Relaxed crystal structures

LaGeSe3 (R-3), relaxed in HSE06+D3:
{"group": "R-3", "cell": {"a": 7.044, "c": 19.604}, "sites": [["La", "6c", 0, 0, 0.3118], ["Ge", "6c", 0, 0, 0.0599], ["Se", "18f", 0.0497, 0.3452, 0.0911]]}

LuGeSe3 (R-3), relaxed in HSE06+D3:
{"group": "R-3", "cell": {"a": 6.658, "c": 19.59}, "sites": [["Lu", "6c", 0, 0, 0.3336], ["Ge", "6c", 0, 0, 0.06], ["Se", "18f", -0.0004, 0.342, 0.0907]]}

AlGeSe3 (R-3), relaxed in HSE06+D3:
{"group": "R-3", "cell": {"a": 6.288, "c": 19.14}, "sites": [["Al", "6c", 0, 0, 0.3339], ["Ge", "6c", 0, 0, 0.0608], ["Se", "18f", -0.0022, 0.3653, 0.0846]]}

DyGeSe3 (R-3), relaxed in HSE06+D3:
{"group": "R-3", "cell": {"a": 6.744, "c": 19.561}, "sites": [["Dy", "6c", 0, 0, 0.3335], ["Ge", "6c", 0, 0, 0.0602], ["Se", "18f", 0, 0.3376, 0.0916]]}

CaHfGe2Se6 (R3), relaxed in HSE06+D3:
{"group": "R3", "cell": {"a": 6.67, "c": 19.386}, "sites": [["Hf", "3a", 0, 0, 0.3333], ["Ca", "3a", 0, 0, 0.6651], ["Ge", "3a", 0, 0, 0.0607], ["Ge", "3a", 0, 0, 0.9398], ["Se", "9b", 0.0324, 0.3578, 0.0902], ["Se", "9b", 0.0351, 0.6783, 0.909]]}

ErGeSe3 (R-3), relaxed in HSE06+D3:
{"group": "R-3", "cell": {"a": 6.699, "c": 19.588}, "sites": [["Er", "6c", 0, 0, 0.3335], ["Ge", "6c", 0, 0, 0.0601], ["Se", "18f", -0.0002, 0.34, 0.091]]}

LuGeSe3 (P21/c), relaxed in HSE06+D3:
{"group": "P2_1/c", "cell": {"a": 6.591, "b": 7.223, "c": 11.481, "beta": 122.07}, "sites": [["Lu", "4e", 0.1947, 0.1229, 0.2497], ["Ge", "4e", 0.1506, 0.6075, 0.0666], ["Se", "4e", 0.0968, 0.164, 0.928], ["Se", "4e", 0.2805, 0.6992, 0.9226], ["Se", "4e", 0.4329, 0.0363, 0.771]]}

LuGeSe3 (P-31c), relaxed in HSE06+D3:
{"group": "P-31c", "cell": {"a": 6.662, "c": 13.052}, "sites": [["Lu", "2a", 0, 0, 0.25], ["Lu", "2d", "2/3", "1/3", 0.25], ["Ge", "4f", "1/3", "2/3", 0.34], ["Se", "12i", 0.6754, 0.6668, 0.386]]}
